Relaxed structures from a DFT study of interstitial Ni in SiC (P63mc)

They can include metastable forms and reference structures, such as a clean host or a free molecule. Learned potentials proposed many of the starting structures, and made any amorphous part.

A periodic cell (C200NiSi200, charge +2, net moment 2 μB), relaxed in r2SCAN:
401
Lattice="15.3894 0 0 -7.6947 13.3276 0 0 0 20.1543" pbc="T T T"
C -0.077 5.376 1.848
C 6.232 5.376 1.848
C -4.617 13.24 1.848
C 0.001 0 1.89
C 6.153 0 1.89
C 9.233 0 1.889
C 12.311 0 1.889
C -1.539 2.668 1.89
C 1.54 2.667 1.901
C 4.615 2.667 1.901
C 7.694 2.668 1.89
C 10.772 2.667 1.888
C 3.077 5.329 1.901
C 9.245 5.335 1.883
C 12.299 5.335 1.883
C -4.617 7.997 1.884
C -1.549 8.005 1.883
C 1.537 7.996 1.89
C 4.618 7.996 1.89
C 7.704 8.005 1.883
C -3.076 10.65 1.883
C -0.001 10.662 1.888
C 3.077 10.663 1.889
C 6.156 10.662 1.888
C 9.231 10.65 1.883
Si 3.077 1.603 2.443
Si 1.387 4.53 2.442
Si 4.768 4.53 2.443
Si -0.02 1.766 2.535
Si 6.174 1.766 2.535
Si 9.239 1.773 2.521
Si 12.305 1.773 2.521
Si -1.579 4.442 2.518
Si 7.733 4.442 2.518
Si 10.772 4.443 2.518
Si -3.084 7.111 2.518
Si -0.019 7.143 2.518
Si 3.077 7.13 2.535
Si 6.174 7.143 2.518
Si 9.238 7.112 2.518
Si -4.617 9.768 2.518
Si -1.539 9.774 2.518
Si 1.539 9.781 2.521
Si 4.616 9.781 2.521
Si 7.694 9.774 2.518
Si -6.177 12.406 2.518
Si -3.058 12.406 2.518
Si 0.006 12.437 2.521
Si 3.077 12.44 2.521
Si 6.149 12.437 2.521
Ni 3.077 3.555 3.338
C -0.016 1.769 4.424
C 3.077 1.772 4.418
C 6.17 1.769 4.424
C 9.236 1.776 4.416
C 12.308 1.776 4.416
C -1.54 4.443 4.412
C 1.534 4.446 4.418
C 4.621 4.446 4.418
C 7.695 4.443 4.412
C 10.772 4.442 4.414
C -3.079 7.109 4.414
C -0.001 7.109 4.412
C 3.077 7.126 4.424
C 6.155 7.109 4.412
C 9.234 7.109 4.414
C -4.617 9.773 4.414
C -1.539 9.774 4.414
C 1.538 9.777 4.416
C 4.617 9.777 4.416
C 7.694 9.774 4.414
C -6.157 12.439 4.411
C -3.078 12.439 4.412
C 0.002 12.437 4.416
C 3.077 12.44 4.416
C 6.153 12.437 4.416
Si 9.236 -0.001 5.044
Si 12.308 -0.001 5.044
Si 7.71 2.665 5.048
Si 10.772 2.666 5.043
Si 13.834 2.665 5.048
Si -0.026 5.346 5.049
Si 6.181 5.346 5.049
Si 9.24 5.336 5.044
Si 12.304 5.336 5.044
Si -4.617 7.997 5.042
Si -1.547 8 5.044
Si 1.531 8.011 5.048
Si 4.624 8.011 5.048
Si 7.701 8 5.044
Si -3.079 10.654 5.044
Si 0 10.663 5.043
Si 3.077 10.666 5.044
Si 6.155 10.663 5.043
Si 9.234 10.655 5.044
Si -4.617 13.298 5.049
Si -1.531 13.314 5.048
Si 7.686 13.314 5.048
Si 1.482 2.633 5.097
Si 4.672 2.633 5.097
Si 3.077 5.396 5.097
C 3.077 0.003 6.927
C 9.233 0 6.929
C 12.311 0 6.929
C 1.535 2.664 6.95
C 4.62 2.664 6.95
C 7.696 2.667 6.931
C 10.772 2.666 6.929
C 13.848 2.667 6.931
C -3.079 5.331 6.928
C 0.001 5.33 6.927
C 3.077 5.335 6.95
C 6.153 5.33 6.927
C 9.233 5.331 6.928
C -4.617 7.997 6.928
C -1.539 7.997 6.928
C 1.537 7.998 6.931
C 4.618 7.998 6.931
C 7.694 7.997 6.928
C -6.157 10.662 6.928
C -3.078 10.662 6.928
C -0.001 10.663 6.929
C 3.077 10.663 6.929
C 6.155 10.663 6.929
C -1.539 13.326 6.931
C 7.694 13.326 6.931
Si 1.534 0.878 7.574
Si 4.62 0.878 7.574
Si 7.698 0.887 7.565
Si 10.772 0.888 7.563
Si 13.846 0.887 7.565
Si -0.012 3.556 7.574
Si 3.077 3.554 7.577
Si 6.166 3.556 7.574
Si 9.237 3.555 7.565
Si 12.307 3.555 7.565
Si -1.545 6.223 7.564
Si 1.531 6.229 7.574
Si 4.624 6.229 7.574
Si 7.7 6.223 7.564
Si 10.772 6.221 7.563
Si -3.08 8.885 7.563
Si -0.003 8.889 7.565
Si 3.077 8.889 7.565
Si 6.157 8.888 7.565
Si 9.234 8.885 7.563
Si -4.617 11.545 7.564
Si -1.538 11.548 7.565
Si 7.693 11.548 7.565
Si 1.539 11.551 7.563
Si 4.616 11.551 7.563
C 1.539 0.887 9.46
C 4.616 0.887 9.46
C 7.694 0.889 9.456
C 10.772 0.889 9.455
C 13.85 0.889 9.456
C -0.002 3.555 9.46
C 3.077 3.554 9.46
C 6.157 3.555 9.46
C 9.234 3.554 9.456
C 12.31 3.554 9.456
C -1.539 6.22 9.454
C 1.537 6.221 9.46
C 4.618 6.221 9.46
C 7.694 6.22 9.454
C 10.772 6.22 9.454
C -3.078 8.885 9.454
C -0.001 8.886 9.456
C 3.077 8.885 9.456
C 6.155 8.886 9.456
C 9.233 8.885 9.454
C -4.617 11.551 9.454
C -1.539 11.551 9.456
C 1.538 11.551 9.455
C 4.616 11.551 9.455
C 7.694 11.551 9.456
Si 9.234 0 10.081
Si 12.31 0 10.081
Si 1.537 2.665 10.085
Si 4.618 2.665 10.085
Si 7.697 2.665 10.083
Si 10.772 2.665 10.081
Si 13.847 2.665 10.083
Si -3.079 5.331 10.08
Si -0.003 5.333 10.085
Si 3.077 5.333 10.085
Si 6.157 5.333 10.085
Si 9.234 5.331 10.08
Si -4.617 7.997 10.08
Si -1.54 7.998 10.08
Si 1.538 8 10.083
Si 4.617 8 10.083
Si 7.694 7.998 10.08
Si -6.157 10.662 10.08
Si -3.078 10.662 10.08
Si 0 10.663 10.081
Si 3.077 10.664 10.081
Si 6.154 10.663 10.081
Si -4.617 13.325 10.085
Si -1.537 13.326 10.083
Si 7.692 13.326 10.083
C -0.001 0 11.968
C 3.077 0 11.969
C 6.156 0 11.969
C 9.233 0 11.968
C 12.311 0 11.968
C -1.54 2.666 11.969
C 1.538 2.666 11.969
C 4.617 2.666 11.969
C 7.695 2.666 11.969
C 10.772 2.665 11.967
C -3.078 5.331 11.966
C -0.001 5.332 11.969
C 3.077 5.332 11.969
C 6.156 5.332 11.969
C 9.233 5.331 11.966
C -4.617 7.997 11.966
C -1.539 7.997 11.966
C 1.538 7.997 11.968
C 4.616 7.997 11.969
C 7.694 7.997 11.966
C -6.156 10.663 11.966
C -3.079 10.663 11.966
C 0 10.663 11.967
C 3.077 10.663 11.968
C 6.155 10.663 11.967
Si -0.002 1.777 12.598
Si 3.077 1.777 12.598
Si 6.156 1.777 12.598
Si 9.234 1.777 12.598
Si 12.31 1.777 12.598
Si -1.54 4.443 12.598
Si 1.538 4.443 12.598
Si 4.617 4.443 12.598
Si 7.695 4.443 12.598
Si 10.772 4.442 12.596
Si -3.079 7.109 12.596
Si -0.001 7.109 12.598
Si 3.077 7.11 12.598
Si 6.155 7.109 12.598
Si 9.233 7.109 12.596
Si -4.617 9.774 12.596
Si -1.539 9.774 12.596
Si 1.539 9.775 12.598
Si 4.616 9.775 12.598
Si 7.694 9.774 12.596
Si -6.157 12.439 12.598
Si -3.078 12.439 12.598
Si 0 12.439 12.598
Si 3.077 12.439 12.598
Si 6.154 12.439 12.598
C -0.001 1.777 14.493
C 3.077 1.777 14.493
C 6.156 1.777 14.493
C 9.233 1.777 14.494
C 12.311 1.777 14.494
C -1.539 4.443 14.493
C 1.538 4.443 14.493
C 4.616 4.443 14.493
C 7.694 4.443 14.493
C 10.772 4.442 14.49
C -3.078 7.108 14.49
C 0 7.109 14.493
C 3.077 7.109 14.493
C 6.155 7.109 14.493
C 9.233 7.108 14.49
C -4.617 9.774 14.49
C -1.539 9.774 14.49
C 1.539 9.774 14.494
C 4.616 9.774 14.494
C 7.693 9.774 14.49
C -6.157 12.44 14.493
C -3.078 12.44 14.493
C 0 12.44 14.494
C 3.077 12.439 14.494
C 6.155 12.44 14.494
Si -0.001 0 15.113
Si 3.077 -0.001 15.111
Si 6.156 0 15.113
Si 9.233 0 15.114
Si 12.311 0 15.114
Si -1.54 2.666 15.113
Si 1.538 2.665 15.11
Si 4.617 2.665 15.11
Si 7.695 2.666 15.113
Si 10.772 2.666 15.113
Si -0.001 5.332 15.111
Si 3.077 5.332 15.11
Si 6.156 5.332 15.111
Si 9.234 5.331 15.11
Si 12.31 5.331 15.11
Si -4.617 7.997 15.11
Si -1.54 7.998 15.11
Si 1.538 7.998 15.113
Si 4.617 7.998 15.113
Si 7.695 7.998 15.11
Si -3.077 10.661 15.11
Si -0.001 10.663 15.113
Si 3.077 10.663 15.114
Si 6.155 10.663 15.113
Si 9.232 10.661 15.11
C -0.001 0 17.005
C 3.077 -0.001 17.005
C 6.156 0 17.005
C 9.233 0 17.006
C 12.311 0 17.006
C -1.54 2.665 17.005
C 1.538 2.666 17.005
C 4.617 2.666 17.005
C 7.694 2.665 17.005
C 10.772 2.666 17.005
C -0.002 5.332 17.005
C 3.077 5.332 17.005
C 6.156 5.332 17.006
C 9.235 5.33 17
C 12.309 5.33 17
C -4.617 7.997 17.001
C -1.54 7.999 17
C 1.539 7.997 17.005
C 4.616 7.997 17.005
C 7.694 7.999 17
C -3.077 10.661 17
C 0 10.663 17.005
C 3.077 10.663 17.006
C 6.155 10.663 17.005
C 9.231 10.661 17
Si 1.537 0.887 17.625
Si 4.618 0.887 17.625
Si 7.696 0.888 17.632
Si 10.772 0.889 17.632
Si 13.848 0.888 17.632
Si -0.003 3.554 17.625
Si 3.077 3.554 17.62
Si 6.157 3.554 17.626
Si 9.234 3.555 17.63
Si 12.31 3.555 17.63
Si -1.546 6.224 17.62
Si 1.538 6.222 17.625
Si 4.617 6.222 17.626
Si 7.701 6.224 17.62
Si 10.772 6.221 17.626
Si -3.079 8.885 17.626
Si -0.001 8.886 17.63
Si 3.077 8.887 17.632
Si 6.156 8.886 17.63
Si 9.234 8.885 17.626
Si -4.617 11.543 17.62
Si -1.539 11.55 17.63
Si 7.694 11.55 17.63
Si 1.539 11.551 17.632
Si 4.616 11.551 17.632
C 1.539 0.888 19.533
C 4.615 0.888 19.533
C 7.694 0.889 19.532
C 10.772 0.889 19.531
C 13.85 0.889 19.532
C -0.001 3.556 19.533
C 3.077 3.554 19.526
C 6.156 3.556 19.533
C 9.233 3.555 19.53
C 12.311 3.555 19.53
C -1.552 6.227 19.515
C 1.537 6.22 19.533
C 4.618 6.22 19.533
C 7.706 6.227 19.515
C 10.772 6.221 19.525
C -3.08 8.885 19.525
C -0.001 8.885 19.53
C 3.077 8.885 19.532
C 6.155 8.885 19.53
C 9.234 8.885 19.525
C -4.617 11.537 19.515
C -1.54 11.551 19.53
C 1.538 11.551 19.531
C 4.616 11.551 19.531
C 7.695 11.551 19.53
Si 1.541 2.668 20.129
Si 4.613 2.668 20.129
Si 7.699 2.663 20.149
Si 10.772 2.665 20.15
Si 13.845 2.663 20.149
Si -0.022 5.344 20.11
Si 3.077 5.328 20.129
Si 6.177 5.344 20.11
Si 9.239 5.332 20.144
Si 12.305 5.332 20.144
Si -4.617 7.997 20.146
Si -1.543 8.002 20.144
Si 1.538 8.002 20.149
Si 4.616 8.002 20.149
Si 7.698 8.002 20.144
Si -3.076 10.657 20.144
Si 0.001 10.663 20.15
Si 6.154 10.663 20.15
Si 9.231 10.657 20.144
Si -4.617 13.303 20.11
Si -1.535 13.325 20.149
Si 7.69 13.325 20.149
Si 9.235 -0.001 20.151
Si 12.309 -0.001 20.151
Si 3.077 10.665 20.151

A periodic cell (C200NiSi200, charge +1, net moment 1 μB), relaxed in r2SCAN:
401
Lattice="15.3894 0 0 -7.6947 13.3276 0 0 0 20.1543" pbc="T T T"
Si 6.155 0.003 -0.002
Si 4.619 2.664 -0.002
Si 7.692 2.665 -0.002
Ni -1.513 6.224 1.384
C 3.075 0.002 1.888
C 6.155 0.002 1.889
C 9.235 0.002 1.888
C 13.851 2.63 1.885
C 1.543 2.657 1.888
C 4.618 2.665 1.889
C 7.693 2.666 1.889
C 10.769 2.662 1.889
C 0.077 5.259 1.865
C 3.092 5.332 1.889
C 6.154 5.333 1.888
C 9.216 5.333 1.889
C 12.241 5.276 1.887
C 1.564 8.008 1.886
C 4.621 7.999 1.888
C 7.689 8 1.888
C 10.751 8.007 1.886
C -1.541 8.094 1.904
C -3.088 10.677 1.89
C 0.003 10.671 1.89
C 3.081 10.666 1.887
C 6.154 10.663 1.888
C 9.229 10.665 1.888
C 4.614 13.322 1.887
C 7.696 13.322 1.888
Si 0.01 1.762 2.524
Si 3.084 1.774 2.523
Si 6.155 1.778 2.522
Si 9.227 1.776 2.523
Si 12.3 1.762 2.524
Si 1.578 4.427 2.533
Si 4.625 4.441 2.522
Si 7.683 4.442 2.522
Si 10.731 4.435 2.534
Si 3.096 7.107 2.525
Si 6.155 7.109 2.521
Si 9.214 7.108 2.525
Si -4.627 9.791 2.525
Si -1.548 9.825 2.538
Si 1.547 9.792 2.525
Si 4.619 9.775 2.521
Si 7.691 9.776 2.521
Si -6.157 12.44 2.521
Si 3.077 12.44 2.522
Si 6.155 12.437 2.521
Si -3.082 12.452 2.523
Si 0 12.451 2.524
Si -1.559 4.346 2.59
Si -3.149 7.167 2.588
Si 0.061 7.197 2.593
C 0.001 1.776 4.418
C 3.08 1.776 4.417
C 6.155 1.778 4.416
C 9.231 1.777 4.417
C 12.31 1.777 4.418
C -1.54 4.436 4.444
C 1.549 4.438 4.421
C 4.619 4.442 4.417
C 7.692 4.443 4.417
C 10.762 4.44 4.421
C -3.087 7.113 4.441
C 0.007 7.113 4.443
C 3.08 7.108 4.419
C 6.155 7.109 4.416
C 9.23 7.109 4.419
C -4.619 9.776 4.419
C -1.541 9.786 4.423
C 1.539 9.776 4.419
C 4.617 9.775 4.416
C 7.693 9.775 4.416
C -6.156 12.44 4.416
C -3.079 12.442 4.417
C 0 12.442 4.417
C 3.077 12.44 4.416
C 6.155 12.44 4.416
Si 3.077 0.001 5.043
Si 6.155 0.003 5.043
Si 9.234 0.001 5.043
Si 1.543 2.661 5.046
Si 4.618 2.666 5.042
Si 7.693 2.666 5.042
Si 10.768 2.662 5.046
Si 0.012 5.323 5.05
Si 3.085 5.331 5.047
Si 6.155 5.332 5.043
Si 9.226 5.332 5.047
Si 4.62 7.999 5.043
Si 7.69 7.999 5.043
Si -3.083 10.669 5.048
Si 0.003 10.669 5.048
Si 3.081 10.665 5.043
Si 6.155 10.663 5.041
Si 9.229 10.665 5.043
Si 4.616 13.325 5.043
Si 7.694 13.325 5.043
Si 13.851 2.649 5.058
Si 12.3 5.325 5.052
Si -1.54 8.009 5.054
Si 1.555 8.005 5.059
Si 10.757 8.005 5.059
C -0.001 0 6.93
C 3.077 0 6.93
C 6.155 0.001 6.929
C 9.233 0.001 6.929
C 12.311 0 6.93
C 1.539 2.665 6.931
C 4.617 2.666 6.929
C 7.694 2.666 6.929
C 10.772 2.665 6.931
C 13.85 2.663 6.937
C 0.002 5.331 6.931
C 3.08 5.332 6.932
C 6.155 5.332 6.93
C 9.231 5.332 6.932
C 12.309 5.331 6.933
C -1.54 7.999 6.933
C 1.542 7.999 6.937
C 4.617 7.998 6.93
C 7.693 7.998 6.93
C 10.769 7.999 6.937
C -6.157 10.663 6.93
C -3.08 10.664 6.932
C 0.001 10.664 6.932
C 3.078 10.663 6.93
C 6.155 10.663 6.929
Si 1.539 0.887 7.562
Si 4.616 0.889 7.561
Si 7.694 0.889 7.561
Si 10.772 0.888 7.562
Si 13.85 0.885 7.565
Si 0.002 3.552 7.564
Si 3.079 3.554 7.562
Si 6.155 3.555 7.561
Si 9.232 3.554 7.562
Si 12.309 3.552 7.565
Si -1.539 6.219 7.563
Si 1.542 6.219 7.565
Si 4.618 6.221 7.562
Si 7.692 6.221 7.563
Si 10.769 6.22 7.565
Si -3.081 8.888 7.565
Si 0.002 8.888 7.565
Si 3.082 8.888 7.565
Si 6.155 8.887 7.562
Si 9.229 8.888 7.565
Si -4.619 11.552 7.563
Si -1.54 11.553 7.562
Si 1.54 11.552 7.563
Si 4.617 11.551 7.562
Si 7.693 11.551 7.562
C 1.538 0.888 9.455
C 4.616 0.889 9.454
C 7.695 0.889 9.454
C 10.772 0.888 9.455
C 13.85 0.887 9.456
C 0 3.554 9.455
C 3.078 3.554 9.455
C 6.156 3.555 9.454
C 9.233 3.554 9.455
C 12.311 3.554 9.456
C -1.539 6.22 9.454
C 1.539 6.22 9.456
C 4.617 6.22 9.455
C 7.694 6.221 9.455
C 10.772 6.22 9.456
C -3.079 8.886 9.456
C 0 8.886 9.456
C 3.079 8.886 9.457
C 6.155 8.886 9.455
C 9.232 8.886 9.457
C -4.618 11.551 9.455
C -1.539 11.551 9.455
C 1.539 11.551 9.455
C 4.617 11.551 9.455
C 7.694 11.551 9.455
Si 0 -0.001 10.079
Si 3.078 0 10.078
Si 6.155 0.001 10.078
Si 9.233 0 10.078
Si 12.311 -0.001 10.079
Si -1.539 2.665 10.078
Si 1.54 2.665 10.077
Si 4.617 2.665 10.077
Si 7.694 2.666 10.077
Si 10.771 2.665 10.078
Si -3.079 5.331 10.078
Si 0 5.331 10.078
Si 3.079 5.331 10.078
Si 6.156 5.331 10.078
Si 9.232 5.331 10.078
Si -4.618 7.997 10.079
Si -1.539 7.997 10.078
Si 1.54 7.997 10.078
Si 4.618 7.997 10.079
Si 7.693 7.997 10.079
Si -6.157 10.663 10.079
Si -3.079 10.664 10.078
Si 0 10.664 10.078
Si 3.078 10.663 10.079
Si 6.155 10.662 10.079
C 0 -0.001 11.966
C 3.078 0 11.966
C 6.156 0 11.965
C 9.233 0 11.966
C 12.311 -0.001 11.966
C -1.539 2.665 11.965
C 1.539 2.665 11.965
C 4.617 2.665 11.965
C 7.694 2.665 11.965
C 10.772 2.665 11.965
C -3.078 5.331 11.965
C 0 5.331 11.965
C 3.079 5.331 11.965
C 6.156 5.331 11.966
C 9.233 5.331 11.965
C -4.618 7.997 11.966
C -1.539 7.997 11.965
C 1.539 7.997 11.966
C 4.617 7.997 11.966
C 7.694 7.997 11.967
C -6.156 10.662 11.967
C -3.078 10.663 11.966
C 0 10.663 11.965
C 3.078 10.663 11.966
C 6.155 10.662 11.967
Si 0.001 1.776 12.593
Si 3.079 1.776 12.594
Si 6.156 1.777 12.595
Si 9.232 1.777 12.594
Si 12.311 1.776 12.594
Si -1.539 4.442 12.592
Si 1.54 4.442 12.592
Si 4.618 4.442 12.594
Si 7.694 4.442 12.595
Si 10.771 4.442 12.593
Si -3.079 7.108 12.593
Si 0 7.108 12.593
Si 3.079 7.108 12.594
Si 6.156 7.108 12.596
Si 9.232 7.108 12.594
Si -4.618 9.774 12.595
Si -1.539 9.775 12.593
Si 1.539 9.775 12.594
Si 4.617 9.774 12.596
Si 7.694 9.774 12.596
Si -6.156 12.439 12.596
Si -3.078 12.44 12.595
Si 0 12.44 12.595
Si 3.077 12.439 12.596
Si 6.156 12.439 12.596
C 0.001 1.776 14.488
C 3.08 1.776 14.489
C 6.156 1.777 14.491
C 9.232 1.776 14.49
C 12.31 1.776 14.488
C -1.539 4.441 14.488
C 1.541 4.441 14.487
C 4.618 4.441 14.489
C 7.694 4.441 14.49
C 10.771 4.441 14.488
C -3.078 7.108 14.488
C 0.001 7.108 14.488
C 3.079 7.107 14.489
C 6.156 7.108 14.492
C 9.232 7.107 14.49
C -4.617 9.774 14.49
C -1.539 9.775 14.488
C 1.539 9.775 14.489
C 4.617 9.774 14.492
C 7.694 9.773 14.492
C -6.155 12.439 14.491
C -3.078 12.44 14.49
C 0 12.44 14.49
C 3.077 12.439 14.491
C 6.156 12.439 14.491
Si 0 -0.001 15.111
Si 3.078 0 15.112
Si 6.156 0 15.112
Si 9.233 0 15.112
Si 12.311 -0.001 15.111
Si 1.542 2.663 15.107
Si 4.618 2.665 15.112
Si 7.694 2.665 15.112
Si 10.77 2.664 15.108
Si 13.85 2.662 15.104
Si 0.003 5.329 15.103
Si 3.081 5.329 15.107
Si 6.156 5.33 15.112
Si 9.231 5.33 15.109
Si 12.309 5.329 15.104
Si -4.619 7.997 15.106
Si -1.539 7.998 15.104
Si 1.541 7.998 15.105
Si 4.617 7.996 15.112
Si 7.694 7.997 15.112
Si -6.156 10.662 15.112
Si -3.078 10.664 15.109
Si 0 10.664 15.109
Si 3.078 10.662 15.112
Si 6.156 10.662 15.113
C 0 -0.001 17.002
C 3.079 0 17.002
C 6.156 0 17.003
C 9.233 0 17.003
C 12.311 -0.001 17.003
C 1.543 2.662 16.996
C 4.618 2.665 17.003
C 7.694 2.665 17.003
C 10.77 2.663 16.998
C 13.85 2.66 16.993
C 0.005 5.327 16.994
C 3.082 5.329 16.997
C 6.156 5.33 17.002
C 9.231 5.33 16.999
C 12.308 5.328 16.995
C -1.539 8 16.996
C 1.542 7.998 16.995
C 4.617 7.996 17.003
C 7.694 7.996 17.003
C 10.77 7.998 16.997
C -6.156 10.662 17.003
C -3.078 10.664 17
C 0 10.665 17
C 3.078 10.662 17.003
C 6.155 10.662 17.003
Si 1.54 0.886 17.629
Si 4.617 0.888 17.632
Si 7.694 0.889 17.632
Si 10.771 0.886 17.63
Si 13.85 0.884 17.628
Si 0.002 3.542 17.611
Si 12.311 3.544 17.614
Si 3.08 3.553 17.629
Si 6.156 3.554 17.632
Si 9.232 3.553 17.63
Si -1.538 6.217 17.6
Si 1.548 6.222 17.613
Si 4.619 6.219 17.63
Si 7.693 6.22 17.63
Si 10.765 6.222 17.617
Si -3.084 8.889 17.617
Si 0.006 8.889 17.616
Si 3.08 8.886 17.629
Si 6.156 8.886 17.632
Si 9.231 8.886 17.63
Si 4.617 11.55 17.631
Si 7.694 11.55 17.631
Si -4.618 11.552 17.63
Si -1.539 11.552 17.63
Si 1.54 11.552 17.63
C 1.541 0.883 19.528
C 4.617 0.888 19.53
C 7.694 0.889 19.53
C 10.77 0.885 19.528
C 13.85 0.884 19.528
C 0.006 3.526 19.507
C 12.307 3.531 19.512
C 3.079 3.553 19.529
C 6.156 3.554 19.53
C 9.232 3.554 19.529
C -1.536 6.207 19.473
C 1.563 6.226 19.511
C 4.622 6.221 19.528
C 7.69 6.221 19.528
C 10.752 6.226 19.516
C -3.093 8.898 19.517
C 0.014 8.898 19.516
C 3.079 8.886 19.529
C 6.155 8.886 19.529
C 9.232 8.886 19.529
C 4.617 11.55 19.529
C 7.693 11.55 19.529
C -4.62 11.553 19.528
C -1.54 11.552 19.53
C 1.541 11.553 19.529
Si 1.548 2.654 20.15
Si 13.851 2.657 20.144
Si 0.068 5.289 20.078
Si 12.249 5.293 20.091
Si 1.544 7.998 20.145
Si 10.767 7.998 20.147
Si -1.539 8.069 20.097
Si 3.078 0 20.152
Si 9.232 0.001 20.151
Si 10.764 2.656 20.151
Si 3.093 5.329 20.151
Si 6.156 5.331 20.152
Si 9.219 5.329 20.152
Si 4.619 7.997 20.151
Si 7.692 7.998 20.151
Si -6.158 10.664 20.151
Si -3.084 10.676 20.152
Si 0.004 10.675 20.151
Si 3.079 10.664 20.151
Si 6.155 10.662 20.152
Si -7.694 13.324 20.151
Si 4.615 13.325 20.151
